Relaxed point defects in La7YAl8O24 (Pm-3m)

Each is one defect in a periodic cell, named by the atoms that it adds and removes. Nearby atoms may have rearranged, and its site needn't be the most stable one. Unless it was free, the lattice is the bulk crystal's, which may come from another functional.

N in place of one O atom (Al16La14NO47Y2, charge -1), loosely relaxed in r2SCAN:
80
Lattice="7.5492 7.5492 0 7.5492 0 -7.5492 0 7.5492 -7.5492" pbc="T T T"
O 11.323 13.01 -13.367
Al 9.451 9.456 -13.195
Al 13.199 13.195 -13.203
O 7.538 5.825 -13.025
N 11.321 9.652 -12.984
La 7.556 7.57 -11.33
O 9.186 9.387 -11.314
O 5.842 9.528 -11.325
Y 11.324 11.271 -11.336
O 12.976 13.068 -11.327
O 9.653 13.214 -11.329
La 11.314 15.077 -11.311
O 11.324 9.345 -9.682
O 7.552 5.53 -9.618
Al 9.457 5.652 -9.451
O 5.795 7.543 -9.544
Al 5.658 9.442 -9.452
Al 9.445 9.444 -9.452
O 9.618 11.32 -9.53
Al 9.457 13.199 -9.452
Al 5.64 5.647 -9.45
O 9.315 7.549 -9.4
Al 13.202 9.445 -9.449
O 13.04 11.322 -9.379
O 7.541 2.022 -9.253
O 11.323 5.789 -9.267
O 7.553 9.576 -9.253
O 3.773 5.828 -9.234
La 3.78 3.783 -7.559
O 9.266 5.615 -7.555
O 5.841 5.739 -7.556
La 7.55 7.547 -7.557
La 11.324 7.509 -7.567
O 5.524 9.343 -7.57
O 12.988 9.353 -7.551
O 2.019 9.474 -7.57
O 9.646 9.486 -7.552
O 9.254 13.151 -7.557
O 5.827 13.292 -7.552
La 7.554 3.777 -7.547
La 3.769 7.578 -7.505
La 3.771 11.262 -7.494
La 7.543 11.331 -7.545
O 7.528 1.729 -5.836
O 5.833 3.775 -5.769
O 3.774 5.517 -5.843
O 7.566 9.28 -5.841
O 5.891 11.333 -5.761
Al 5.636 1.903 -5.651
Al 1.891 5.648 -5.654
Al 5.655 5.644 -5.657
Al 9.443 5.649 -5.654
O 1.997 7.531 -5.718
O 9.625 7.55 -5.702
O 9.21 3.79 -5.626
O 5.554 7.529 -5.584
O 13.02 7.548 -5.569
Al 5.642 9.453 -5.644
Al 9.455 9.454 -5.648
O 9.27 11.329 -5.624
O 7.55 5.825 -5.476
O 3.77 2.135 -5.399
La 0.003 3.781 -3.784
La 7.549 3.78 -3.789
O 5.424 5.505 -3.782
O 2.12 5.654 -3.782
La 3.766 7.595 -3.833
La 7.539 7.58 -3.778
O 9.243 9.381 -3.775
O 5.899 9.52 -3.763
Y 3.775 3.794 -3.69
O 3.773 1.78 -2.09
O 7.546 5.527 -2.069
O 2.072 3.768 -1.992
O 5.779 7.544 -1.984
Al 1.887 1.893 -1.902
Al 5.64 5.65 -1.898
O 9.302 7.545 -1.86
O 5.483 3.77 -1.842
La 7.548 7.554 -0.012

N in place of one O atom (Al16La14NO47Y2, charge +1, atomic moments summing to 1.5 μB), loosely relaxed in r2SCAN:
80
Lattice="7.5492 7.5492 0 7.5492 0 -7.5492 0 7.5492 -7.5492" pbc="T T T"
O 9.278 7.544 -13.297
O 5.838 7.536 -13.196
Al 9.377 9.446 -13.203
Al 13.19 13.191 -13.199
O 12.955 11.289 -13.15
O 9.68 11.307 -13.041
La 7.537 7.533 -11.328
O 9.285 9.308 -11.329
O 5.806 9.442 -11.326
O 13.061 13.155 -11.321
O 9.58 13.263 -11.316
La 11.324 7.48 -11.246
Y 11.31 11.468 -11.245
O 11.325 9.67 -9.665
O 9.252 3.766 -9.522
O 7.547 5.831 -9.535
O 5.475 7.543 -9.453
Al 5.645 9.439 -9.454
Al 9.457 9.44 -9.453
Al 13.195 9.439 -9.452
O 9.274 11.318 -9.549
O 5.838 3.765 -9.442
Al 5.661 5.645 -9.445
Al 9.439 5.638 -9.445
O 2.072 7.541 -9.354
O 13.022 7.533 -9.433
O 5.845 11.308 -9.414
O 11.325 12.994 -9.366
Al 9.436 13.196 -9.441
O 9.632 7.537 -9.345
O 7.55 9.258 -9.295
La 7.537 3.773 -7.598
La 11.322 3.803 -7.575
O 5.754 5.65 -7.551
La 3.779 7.485 -7.579
La 7.556 7.52 -7.554
O 13.059 9.426 -7.552
O 9.589 9.521 -7.553
La 7.565 11.32 -7.6
La 7.528 15.071 -7.553
La 3.779 3.754 -7.527
O 9.349 5.552 -7.548
La 11.327 7.551 -7.505
O 5.488 9.412 -7.537
O 2.047 9.521 -7.543
O 9.347 13.105 -7.546
O 5.745 13.187 -7.543
O 7.534 2.075 -5.806
O 3.777 5.847 -5.761
O 11.319 5.83 -5.762
O 7.565 9.632 -5.814
Al 5.646 1.888 -5.65
Al 5.655 5.641 -5.653
Al 9.448 5.643 -5.65
O 9.258 7.54 -5.742
O 5.423 3.765 -5.617
O 7.555 5.456 -5.561
Al 1.903 5.639 -5.65
O 5.853 7.531 -5.649
Al 5.729 9.422 -5.646
Al 9.451 9.439 -5.648
O 7.543 13.012 -5.565
O 2.138 3.764 -5.507
N 3.775 9.301 -5.544
O 11.323 9.255 -5.516
La 3.768 0.016 -3.77
Y 3.796 3.812 -3.782
La 7.533 3.755 -3.779
O 5.527 5.595 -3.77
O 2.01 5.715 -3.774
La 7.561 7.531 -3.776
O 9.273 9.33 -3.776
O 5.827 9.404 -3.775
La 7.554 11.301 -3.777
O 3.769 2.123 -2.103
O 7.547 5.824 -1.98
Al 1.898 1.893 -1.905
O 3.773 5.44 -1.856
Al 5.657 5.634 -1.889
O 7.55 9.257 -1.737

N in place of one O atom (Al16La14NO47Y2, atomic moments summing to 0.7 μB), relaxed in r2SCAN:
80
Lattice="7.5492 7.5492 0 7.5492 0 -7.5492 0 7.5492 -7.5492" pbc="T T T"
O 9.257 7.542 -13.284
O 5.843 7.533 -13.204
Al 9.409 9.44 -13.192
O 12.959 11.298 -13.161
Al 13.194 13.189 -13.202
O 9.681 11.308 -13.065
N 11.324 9.3 -13.022
La 3.768 7.543 -11.307
La 7.535 7.533 -11.327
La 11.319 7.563 -11.282
O 9.198 9.326 -11.31
O 5.824 9.425 -11.324
La 7.542 11.299 -11.333
Y 11.334 11.377 -11.322
O 13.062 13.146 -11.324
O 9.575 13.247 -11.321
O 11.322 9.671 -9.696
O 9.252 3.768 -9.534
O 7.547 5.835 -9.539
O 5.464 7.538 -9.45
Al 5.654 9.438 -9.453
Al 9.44 9.44 -9.452
Al 13.209 9.438 -9.45
O 9.249 11.314 -9.521
O 5.852 3.76 -9.429
Al 5.646 5.638 -9.443
Al 9.446 5.644 -9.447
O 2.087 7.538 -9.36
O 9.639 7.54 -9.352
O 13.01 7.54 -9.431
O 5.851 11.313 -9.441
O 11.324 12.968 -9.373
Al 9.451 13.189 -9.442
O 7.549 9.247 -9.273
La 7.553 3.766 -7.595
La 7.543 7.523 -7.551
O 5.524 9.43 -7.562
O 13.038 9.43 -7.552
O 2.021 9.521 -7.562
O 9.61 9.513 -7.552
La 7.552 11.311 -7.597
La 3.774 3.775 -7.54
O 5.756 5.646 -7.547
O 9.345 5.558 -7.549
La 11.326 7.546 -7.511
La 3.778 7.568 -7.526
O 9.341 13.109 -7.545
O 5.752 13.183 -7.547
La 7.543 15.071 -7.548
O 7.532 2.081 -5.822
O 11.32 5.833 -5.769
O 3.774 5.858 -5.769
O 7.566 9.632 -5.824
Al 1.903 5.643 -5.651
Al 5.649 5.645 -5.652
Al 9.447 5.641 -5.652
O 5.861 7.533 -5.654
O 9.253 7.537 -5.738
Al 5.642 1.888 -5.648
O 5.409 3.766 -5.605
O 7.551 5.452 -5.562
Al 5.693 9.425 -5.641
Al 9.456 9.438 -5.646
O 7.547 13.003 -5.562
O 2.149 3.763 -5.507
O 11.324 9.235 -5.504
Y 3.789 3.847 -3.767
O 5.515 5.612 -3.773
O 2.027 5.711 -3.774
La 7.555 7.533 -3.776
O 9.266 9.327 -3.774
O 5.9 9.415 -3.759
La 7.554 11.297 -3.782
O 3.772 2.129 -2.104
O 7.547 5.834 -1.984
Al 1.893 1.891 -1.904
Al 5.65 5.643 -1.895
O 3.775 5.42 -1.835
O 7.553 9.245 -1.718
La 3.769 3.768 -0.014

N in place of one O atom (Al16La14NO47Y2, charge +3), loosely relaxed in r2SCAN:
80
Lattice="7.5492 7.5492 0 7.5492 0 -7.5492 0 7.5492 -7.5492" pbc="T T T"
O 9.382 9.422 -15.043
O 15.06 13.333 -13.345
Al 9.259 9.448 -13.173
Al 13.151 13.272 -13.194
O 7.494 9.271 -13.017
O 11.314 13.032 -13.033
N 12.227 10.442 -12.812
O 12.827 9.702 -11.637
O 9.738 9.561 -11.39
O 5.765 5.6 -11.328
O 9.284 5.632 -11.342
La 7.494 7.489 -11.308
La 11.284 7.492 -11.281
Y 11.139 11.532 -11.096
O 7.562 9.53 -9.649
O 11.29 13.329 -9.557
Al 5.645 5.639 -9.451
Al 9.445 5.641 -9.475
O 5.771 7.535 -9.486
O 9.341 7.544 -9.521
Al 5.65 9.436 -9.462
Al 9.458 9.442 -9.474
O 9.526 11.336 -9.382
O 13.03 11.313 -9.45
Al 9.402 13.228 -9.408
O 7.549 5.534 -9.32
O 3.774 9.32 -9.272
O 11.33 9.328 -9.293
Al 13.177 9.475 -9.315
O 7.528 13.141 -9.298
La 11.285 3.85 -7.637
O 5.52 5.662 -7.558
O 9.573 5.7 -7.572
O 13.05 5.729 -7.561
La 3.745 7.487 -7.647
La 7.635 7.465 -7.649
O 5.835 9.382 -7.587
O 9.277 9.376 -7.568
La 7.598 11.314 -7.624
O 5.811 1.854 -7.512
La 3.76 3.786 -7.499
La 7.527 3.799 -7.54
O 1.995 5.712 -7.534
La 15.069 7.533 -7.546
La 11.3 7.586 -7.524
O 3.758 2.063 -5.797
O 7.55 5.815 -5.796
Al 5.905 9.168 -5.847
O 5.824 3.766 -5.691
O 9.31 3.75 -5.735
Al 1.887 5.633 -5.654
Al 5.633 5.626 -5.659
Al 9.457 5.642 -5.659
O 5.384 7.515 -5.659
Al 9.451 9.436 -5.655
O 5.774 11.315 -5.727
O 9.227 11.307 -5.728
Al 5.623 1.903 -5.635
O 9.603 7.535 -5.618
O 2.111 7.611 -5.638
O 13.037 7.567 -5.613
O 3.754 5.403 -5.461
O 7.595 9.223 -5.474
La 3.766 0.047 -3.781
O 2.088 1.982 -3.769
O 5.424 1.984 -3.769
Y 3.774 3.735 -3.751
La 0.046 3.797 -3.759
La 7.495 3.776 -3.788
O 5.803 5.638 -3.786
O 9.308 5.588 -3.754
La 7.611 7.448 -3.741
O 3.767 5.706 -2.052
O 7.499 9.566 -2.066
O 5.74 7.618 -2.026
Al 1.897 1.902 -1.894
O 2.018 3.77 -1.889
O 5.532 3.778 -1.883
Al 5.64 5.665 -1.914
O 9.3 7.567 -1.912

N in place of one O atom (Al16La14NO47Y2, charge +2, atomic moments summing to 0.8 μB), loosely relaxed in r2SCAN:
80
Lattice="7.5492 7.5492 0 7.5492 0 -7.5492 0 7.5492 -7.5492" pbc="T T T"
La 7.572 7.57 -15.091
O 9.354 7.583 -13.288
O 5.85 7.585 -13.155
Al 9.396 9.503 -13.202
Al 13.194 13.362 -13.194
N 11.416 9.468 -13.077
O 9.59 11.352 -13.056
O 12.161 10.676 -13.034
O 13.034 12.963 -11.405
La 7.6 7.59 -11.317
O 9.335 9.362 -11.333
O 5.779 9.506 -11.328
O 9.554 13.292 -11.302
Y 11.12 11.502 -11.142
O 7.545 5.821 -9.569
O 11.341 9.644 -9.641
O 9.293 3.776 -9.526
Al 5.663 5.618 -9.481
Al 9.44 5.659 -9.48
O 5.506 7.524 -9.542
Al 5.661 9.44 -9.453
Al 9.467 9.443 -9.454
Al 13.217 9.431 -9.453
O 9.31 11.338 -9.544
O 5.844 3.75 -9.42
O 13.048 7.514 -9.374
O 9.613 7.552 -9.364
O 5.823 11.313 -9.404
O 11.328 13.032 -9.371
Al 9.438 13.231 -9.406
O 2.062 7.55 -9.339
O 7.566 9.278 -9.335
La 7.543 3.777 -7.579
O 9.363 5.583 -7.579
O 5.755 5.66 -7.577
La 3.803 7.491 -7.573
La 7.579 7.492 -7.598
O 9.577 9.536 -7.556
La 7.598 11.335 -7.644
La 3.804 3.767 -7.524
La 11.307 7.584 -7.525
O 5.544 9.374 -7.536
O 13.074 9.423 -7.542
O 2.053 9.521 -7.535
O 5.707 13.084 -7.473
O 9.372 13.122 -7.527
O 7.541 2.062 -5.79
O 11.33 5.843 -5.761
O 9.242 7.561 -5.752
O 7.551 9.748 -5.804
Al 5.652 1.908 -5.651
Al 5.68 5.637 -5.665
Al 9.443 5.655 -5.666
O 3.805 5.852 -5.74
O 5.919 7.475 -5.668
O 5.448 3.776 -5.641
O 7.561 5.464 -5.59
Al 1.921 5.649 -5.644
Al 5.829 9.246 -5.648
Al 9.451 9.462 -5.646
O 7.5 12.979 -5.577
O 2.163 3.779 -5.498
O 11.324 9.275 -5.526
La 3.754 0.047 -3.767
Y 3.844 3.796 -3.81
La 7.522 3.768 -3.798
O 5.578 5.593 -3.766
O 1.982 5.748 -3.789
O 5.913 9.312 -3.772
O 9.289 9.323 -3.772
La 0.038 3.752 -3.737
La 3.801 7.488 -3.707
La 7.588 7.495 -3.739
O 3.776 2.101 -2.087
Al 1.904 1.892 -1.899
O 3.776 5.481 -1.906
Al 5.661 5.631 -1.876
O 7.552 5.81 -1.916
O 0.025 1.727 -1.715
La 3.705 3.826 -0.139

F in place of one O atom (Al16FLa14O47Y2, charge +1), loosely relaxed in r2SCAN:
80
Lattice="7.5492 7.5492 0 7.5492 0 -7.5492 0 7.5492 -7.5492" pbc="T T T"
F 7.552 9.242 -13.384
O 11.323 12.977 -13.284
Al 9.564 9.465 -13.184
Al 13.203 13.205 -13.206
O 7.547 5.866 -13.099
O 11.353 9.715 -12.95
O 9.215 9.346 -11.354
O 5.883 9.448 -11.351
La 7.547 7.514 -11.274
La 7.55 11.342 -11.288
Y 11.364 11.408 -11.278
O 13.052 13.138 -11.325
O 9.591 13.227 -11.328
O 11.324 9.285 -9.623
O 9.66 11.316 -9.57
O 7.55 5.499 -9.55
O 5.818 7.546 -9.466
Al 5.652 9.448 -9.461
Al 9.445 9.446 -9.462
O 7.55 13.062 -9.533
Al 9.454 13.192 -9.453
Al 5.648 5.655 -9.443
Al 9.45 5.655 -9.444
O 9.279 7.549 -9.38
Al 13.202 9.443 -9.444
O 13.001 11.323 -9.45
O 7.547 2.055 -9.257
O 3.775 5.819 -9.329
O 11.322 5.819 -9.332
O 7.549 9.608 -9.267
La 7.56 3.816 -7.563
O 9.332 5.594 -7.551
O 5.77 5.678 -7.551
La 3.793 7.541 -7.582
La 11.311 7.54 -7.582
La 3.792 11.328 -7.561
La 11.302 11.327 -7.567
O 9.33 13.14 -7.554
O 5.759 13.23 -7.555
La 7.544 7.546 -7.548
O 5.485 9.415 -7.548
O 13.051 9.407 -7.524
O 2.045 9.499 -7.525
O 9.605 9.503 -7.549
La 7.551 11.313 -7.516
O 7.549 9.257 -5.824
O 5.905 3.742 -5.711
O 3.776 5.425 -5.74
Al 5.654 5.64 -5.656
Al 9.443 5.639 -5.652
Al 1.893 5.657 -5.655
O 9.637 7.549 -5.724
O 2.078 7.573 -5.73
O 5.876 11.327 -5.694
Al 5.531 1.914 -5.633
O 9.197 3.747 -5.612
O 5.462 7.551 -5.629
O 13.023 7.573 -5.631
Al 5.659 9.454 -5.645
Al 9.437 9.453 -5.643
O 9.227 11.33 -5.596
O 7.546 5.852 -5.547
O 3.741 2.168 -5.404
O 5.496 5.575 -3.781
O 2.048 5.694 -3.776
La 3.786 7.547 -3.778
La 11.293 7.547 -3.782
La 7.55 7.566 -3.787
O 9.242 9.361 -3.769
O 5.848 9.469 -3.769
La 7.554 11.301 -3.78
Y 3.74 3.87 -3.737
O 3.775 1.737 -2.072
O 2.103 3.772 -2.004
Al 1.895 1.896 -1.896
O 5.443 3.771 -1.924
Al 5.645 5.645 -1.904
O 5.819 7.541 -1.929
O 9.287 7.543 -1.831
La 7.542 7.468 -0.075

Ge in place of one Al atom (Al15GeLa14O48Y2, charge +1), loosely relaxed in r2SCAN:
80
Lattice="7.5492 7.5492 0 7.5492 0 -7.5492 0 7.5492 -7.5492" pbc="T T T"
Ge 9.448 9.453 -13.201
Al 13.197 13.194 -13.206
O 7.553 5.818 -13.024
O 11.308 9.696 -12.919
La 7.517 7.56 -11.303
O 9.2 9.428 -11.331
O 5.86 9.504 -11.331
O 9.666 13.147 -11.331
O 12.989 13.087 -11.329
Y 11.352 11.365 -11.186
O 11.318 9.381 -9.677
O 7.547 5.558 -9.621
O 5.744 7.544 -9.51
O 9.342 7.549 -9.454
O 9.573 11.314 -9.481
Al 9.442 13.199 -9.452
Al 5.654 5.651 -9.447
Al 9.444 5.651 -9.45
Al 5.649 9.443 -9.447
Al 9.445 9.441 -9.43
Al 13.2 9.44 -9.447
O 13.072 11.321 -9.4
O 3.774 5.742 -9.275
O 11.321 5.765 -9.26
O 7.553 1.986 -9.245
O 7.547 9.535 -9.247
La 7.526 3.797 -7.578
O 5.831 5.728 -7.554
O 9.257 5.654 -7.551
La 3.8 7.493 -7.572
La 7.559 7.55 -7.562
La 3.804 11.338 -7.559
O 9.263 13.21 -7.553
O 5.827 13.267 -7.556
La 11.322 7.52 -7.54
O 2.12 9.438 -7.542
O 5.445 9.37 -7.543
O 9.635 9.43 -7.546
O 13.005 9.366 -7.547
La 7.554 11.326 -7.549
La 11.315 11.298 -7.533
O 7.56 1.718 -5.865
O 5.831 3.768 -5.751
O 3.772 5.509 -5.847
O 11.32 5.505 -5.839
O 7.549 9.286 -5.847
O 9.232 3.775 -5.681
Al 1.899 5.626 -5.655
Al 5.645 5.646 -5.653
Al 9.449 5.666 -5.652
O 2.075 7.558 -5.656
O 9.592 7.554 -5.66
Al 5.664 9.451 -5.652
Al 9.445 9.451 -5.65
O 5.828 11.321 -5.75
O 9.274 11.32 -5.673
Al 5.627 1.902 -5.649
O 5.494 7.556 -5.588
O 13.055 7.552 -5.588
O 7.545 5.813 -5.47
O 3.768 2.114 -5.405
La 7.513 3.809 -3.768
O 5.418 5.521 -3.779
O 2.122 5.604 -3.783
La 11.307 7.541 -3.775
La 7.55 7.591 -3.781
O 9.238 9.436 -3.783
O 5.849 9.512 -3.778
La 7.551 11.321 -3.799
Y 3.757 3.767 -3.699
La 3.792 7.514 -3.748
O 3.772 1.833 -2.126
O 7.545 5.57 -2.068
O 5.748 7.544 -1.973
Al 1.894 1.893 -1.921
O 2.035 3.768 -1.927
O 5.525 3.772 -1.858
Al 5.647 5.649 -1.901
O 9.351 7.55 -1.893
La 7.529 7.519 -0.049

Ge in place of one Al atom (Al15GeLa14O48Y2, charge -1), loosely relaxed in r2SCAN:
80
Lattice="7.5492 7.5492 0 7.5492 0 -7.5492 0 7.5492 -7.5492" pbc="T T T"
La 7.611 7.596 -15.078
O 5.903 7.57 -13.37
O 9.767 11.444 -13.369
Ge 9.412 9.446 -13.19
Al 13.195 13.204 -13.207
O 12.923 11.325 -12.987
O 9.236 7.267 -12.806
O 5.648 5.83 -11.332
La 7.505 7.544 -11.301
O 5.663 9.258 -11.325
Y 11.256 11.329 -11.309
La 15.062 11.314 -11.323
O 9.486 12.954 -11.32
O 9.488 9.814 -11.186
O 9.56 7.535 -9.65
O 13.318 11.324 -9.623
Al 5.644 5.643 -9.461
Al 9.44 5.632 -9.452
O 7.544 5.788 -9.478
Al 5.649 9.448 -9.466
O 11.321 9.613 -9.484
O 11.32 13.027 -9.473
O 7.54 9.305 -9.424
Al 13.188 9.445 -9.447
Al 9.438 9.457 -9.401
Al 9.434 13.207 -9.444
O 5.512 7.541 -9.283
O 13.07 7.55 -9.273
O 9.29 3.768 -9.229
O 9.283 11.35 -9.156
O 2.062 9.18 -7.782
O 5.582 2.06 -7.563
La 7.528 3.786 -7.57
O 5.673 5.484 -7.557
O 9.412 5.861 -7.562
La 7.544 7.538 -7.561
La 11.339 7.545 -7.558
O 9.443 9.217 -7.552
O 5.619 9.592 -7.566
La 7.521 11.33 -7.557
La 11.327 11.33 -7.573
O 1.877 5.882 -7.548
La 3.794 7.537 -7.541
O 5.652 13.047 -7.544
O 9.626 11.288 -5.884
O 5.875 7.528 -5.819
O 7.255 2.421 -5.668
Al 9.446 5.689 -5.656
O 3.77 5.893 -5.707
O 11.334 5.947 -5.681
O 11.285 9.182 -5.655
Al 9.427 9.43 -5.669
O 7.531 9.632 -5.698
O 7.522 12.928 -5.655
Al 5.548 1.943 -5.646
O 7.528 5.439 -5.646
Al 1.902 5.553 -5.632
Al 5.618 5.641 -5.646
O 3.869 9.185 -5.613
Al 5.673 9.439 -5.647
O 9.204 7.542 -5.471
O 5.2 3.815 -5.417
O 1.878 2.123 -3.81
La 7.511 3.8 -3.768
O 5.642 5.834 -3.766
La 3.757 7.531 -3.789
La 7.505 7.535 -3.756
La 11.327 7.543 -3.784
O 5.708 9.262 -3.767
Y 3.726 3.766 -3.707
O 1.976 5.256 -3.748
O 9.556 7.524 -2.171
O 3.792 2.092 -2.052
O 5.775 3.784 -2.056
Al 1.904 1.891 -1.982
O 3.774 5.483 -1.9
Al 5.65 5.663 -1.885
O 7.54 5.81 -1.886
O 7.544 9.303 -1.872
La 3.784 3.75 -0.036

Ge in place of one Al atom (Al15GeLa14O48Y2, atomic moments summing to 0.9 μB), loosely relaxed in r2SCAN:
80
Lattice="7.5492 7.5492 0 7.5492 0 -7.5492 0 7.5492 -7.5492" pbc="T T T"
O 5.815 7.545 -13.359
Ge 9.461 9.474 -13.186
Al 13.179 13.194 -13.201
O 12.954 11.32 -12.992
O 9.226 7.419 -12.928
La 7.562 3.781 -11.307
O 5.631 5.812 -11.322
La 7.457 7.539 -11.328
O 13.036 9.284 -11.323
La 7.549 11.352 -11.291
O 9.491 12.942 -11.329
O 9.714 9.814 -11.234
Y 11.402 11.378 -11.208
O 9.526 7.553 -9.679
O 7.545 9.344 -9.609
O 13.259 11.323 -9.644
Al 9.437 5.648 -9.456
O 7.541 5.752 -9.462
Al 5.644 9.444 -9.452
O 11.32 13.064 -9.468
Al 5.652 5.653 -9.441
Al 13.191 9.441 -9.44
Al 9.445 9.456 -9.417
Al 9.434 13.196 -9.449
O 5.559 7.546 -9.275
O 13.106 7.547 -9.274
O 11.324 9.556 -9.275
O 9.316 3.77 -9.224
O 9.314 11.334 -9.187
O 5.661 5.481 -7.551
O 1.876 5.868 -7.555
O 9.422 5.894 -7.569
La 3.754 7.519 -7.591
La 7.523 7.53 -7.566
La 11.301 7.539 -7.576
O 1.741 9.188 -7.642
O 9.283 9.222 -7.551
O 5.81 9.62 -7.562
La 3.813 11.336 -7.57
O 5.654 13.039 -7.553
O 5.778 2.067 -7.546
La 3.793 3.773 -7.53
La 7.559 3.768 -7.544
La 7.577 11.33 -7.535
O 9.604 3.844 -5.94
O 3.838 9.223 -5.868
O 9.578 11.306 -5.882
O 5.835 7.543 -5.81
O 11.296 9.239 -5.821
O 7.535 5.478 -5.657
Al 5.629 5.647 -5.651
Al 9.44 5.681 -5.658
O 3.762 5.849 -5.684
O 11.311 5.853 -5.674
Al 5.669 9.448 -5.653
Al 9.437 9.443 -5.659
O 7.522 13.002 -5.66
Al 5.587 1.908 -5.645
Al 1.893 5.601 -5.646
O 7.416 2.127 -5.488
O 7.542 9.602 -5.522
O 5.349 3.787 -5.425
O 9.256 7.554 -5.44
O 5.458 1.727 -3.768
O 2.076 2.148 -3.788
O 1.959 5.336 -3.769
O 5.645 5.831 -3.776
La 3.75 7.532 -3.804
La 7.481 7.546 -3.774
La 11.293 7.541 -3.804
Y 3.797 3.768 -3.68
O 5.705 3.777 -2.098
O 9.529 7.536 -2.127
O 7.533 9.343 -2.056
Al 1.888 1.894 -1.934
O 3.77 5.519 -1.928
Al 5.646 5.657 -1.9
O 7.537 5.76 -1.899
O 3.767 2.024 -1.783
La 7.523 7.533 -0.009

Ge in place of one Al atom (Al15GeLa14O48Y2, charge +1), loosely relaxed in HSE06:
80
Lattice="7.5492 7.5492 0 7.5492 0 -7.5492 0 7.5492 -7.5492" pbc="T T T"
Ge 9.448 9.452 -13.197
Al 13.194 13.195 -13.205
O 7.552 5.836 -13.01
O 11.292 9.716 -12.899
La 7.515 7.562 -11.311
O 9.177 9.421 -11.343
O 5.887 9.505 -11.332
O 9.69 13.147 -11.332
O 12.968 13.081 -11.328
Y 11.357 11.367 -11.174
O 11.317 9.368 -9.698
O 7.549 5.544 -9.637
O 5.759 7.545 -9.519
O 9.594 11.314 -9.49
Al 9.444 13.199 -9.452
Al 5.656 5.652 -9.447
Al 9.446 5.651 -9.449
O 9.324 7.55 -9.449
Al 5.647 9.443 -9.448
Al 9.445 9.441 -9.435
Al 13.199 9.442 -9.45
O 13.057 11.322 -9.39
O 3.776 5.755 -9.261
O 7.554 2.002 -9.22
O 11.322 5.782 -9.241
O 7.546 9.547 -9.228
La 7.529 3.805 -7.573
O 5.851 5.735 -7.555
O 9.237 5.651 -7.551
La 3.804 7.486 -7.571
La 7.558 7.55 -7.561
La 3.798 11.331 -7.56
O 9.245 13.204 -7.554
O 5.843 13.27 -7.556
La 11.322 7.517 -7.538
O 2.138 9.441 -7.526
O 5.419 9.366 -7.543
O 9.655 9.436 -7.548
O 12.988 9.361 -7.548
La 7.557 11.326 -7.542
La 11.317 11.295 -7.528
O 7.575 1.698 -5.89
O 3.771 5.498 -5.868
O 11.318 5.491 -5.86
O 7.547 9.27 -5.86
O 5.858 3.768 -5.763
O 5.847 11.321 -5.76
O 9.207 3.759 -5.676
Al 1.899 5.63 -5.656
Al 5.643 5.645 -5.655
Al 9.447 5.656 -5.652
O 9.612 7.548 -5.662
O 2.098 7.57 -5.663
Al 5.658 9.453 -5.652
O 9.251 11.321 -5.67
Al 5.633 1.904 -5.649
O 5.467 7.558 -5.575
O 13.033 7.554 -5.582
Al 9.446 9.449 -5.649
O 7.542 5.829 -5.451
O 3.772 2.133 -5.385
La 7.514 3.81 -3.774
O 5.401 5.513 -3.781
O 2.14 5.608 -3.783
La 11.306 7.54 -3.777
La 7.549 7.599 -3.785
O 9.215 9.43 -3.779
O 5.874 9.519 -3.78
La 7.549 11.332 -3.804
Y 3.754 3.77 -3.69
La 3.786 7.512 -3.742
O 3.773 1.817 -2.147
O 7.546 5.555 -2.085
O 5.765 7.545 -1.982
Al 1.896 1.895 -1.915
O 2.051 3.768 -1.933
O 5.51 3.772 -1.851
Al 5.648 5.649 -1.902
O 9.338 7.551 -1.89
La 7.53 7.511 -0.054

Ge in place of one Al atom (Al15GeLa14O48Y2, atomic moments summing to 0.6 μB), loosely relaxed in HSE06:
80
Lattice="7.5492 7.5492 0 7.5492 0 -7.5492 0 7.5492 -7.5492" pbc="T T T"
Ge 9.444 9.453 -13.201
Al 13.191 13.197 -13.206
O 7.551 5.753 -12.984
O 11.299 9.624 -12.874
La 7.509 7.553 -11.305
O 9.147 9.438 -11.34
O 5.91 9.457 -11.334
O 9.718 13.139 -11.333
O 12.937 13.137 -11.33
Y 11.353 11.368 -11.191
O 7.544 5.606 -9.67
O 11.313 9.442 -9.729
Al 9.442 5.653 -9.45
O 5.689 7.549 -9.471
O 9.39 7.552 -9.463
Al 5.646 9.447 -9.452
Al 13.197 9.445 -9.451
O 9.513 11.317 -9.473
Al 9.44 13.199 -9.454
Al 5.652 5.655 -9.45
Al 9.441 9.443 -9.434
O 13.124 11.324 -9.45
O 7.552 1.943 -9.2
O 3.772 5.686 -9.228
O 11.319 5.718 -9.213
O 7.544 9.493 -9.204
La 7.519 3.802 -7.567
O 5.871 5.687 -7.557
O 9.207 5.662 -7.554
La 3.804 7.498 -7.572
La 7.552 7.551 -7.554
O 12.964 9.413 -7.552
O 5.873 13.221 -7.558
O 9.214 13.216 -7.556
La 11.317 7.528 -7.54
O 2.163 9.432 -7.536
O 5.403 9.42 -7.546
O 9.675 9.428 -7.548
La 7.554 11.321 -7.536
La 11.314 11.305 -7.535
O 7.562 1.797 -5.926
O 3.768 5.588 -5.905
O 11.315 5.579 -5.899
O 7.547 9.363 -5.896
O 5.751 3.769 -5.701
O 9.31 3.771 -5.685
Al 1.898 5.63 -5.657
Al 5.641 5.649 -5.655
Al 9.444 5.667 -5.655
O 1.997 7.564 -5.651
O 9.52 7.554 -5.65
Al 5.661 9.454 -5.652
Al 9.443 9.451 -5.651
O 5.747 11.323 -5.695
O 9.351 11.322 -5.669
Al 5.624 1.902 -5.65
O 5.557 7.559 -5.628
O 13.118 7.554 -5.638
O 3.766 2.043 -5.361
O 7.542 5.748 -5.428
La 7.508 3.81 -3.772
O 2.164 5.599 -3.783
O 5.374 5.57 -3.781
La 3.788 7.523 -3.757
La 7.545 7.582 -3.782
La 11.311 7.556 -3.789
O 9.187 9.442 -3.783
O 5.899 9.462 -3.779
La 7.546 11.325 -3.801
Y 3.751 3.776 -3.714
O 3.768 1.894 -2.178
O 7.542 5.623 -2.117
Al 1.891 1.896 -1.923
O 1.969 3.77 -1.917
O 5.578 3.775 -1.898
Al 5.644 5.652 -1.903
O 5.692 7.549 -1.927
O 9.404 7.551 -1.903
La 3.796 3.797 -0.025
La 7.523 7.521 -0.045
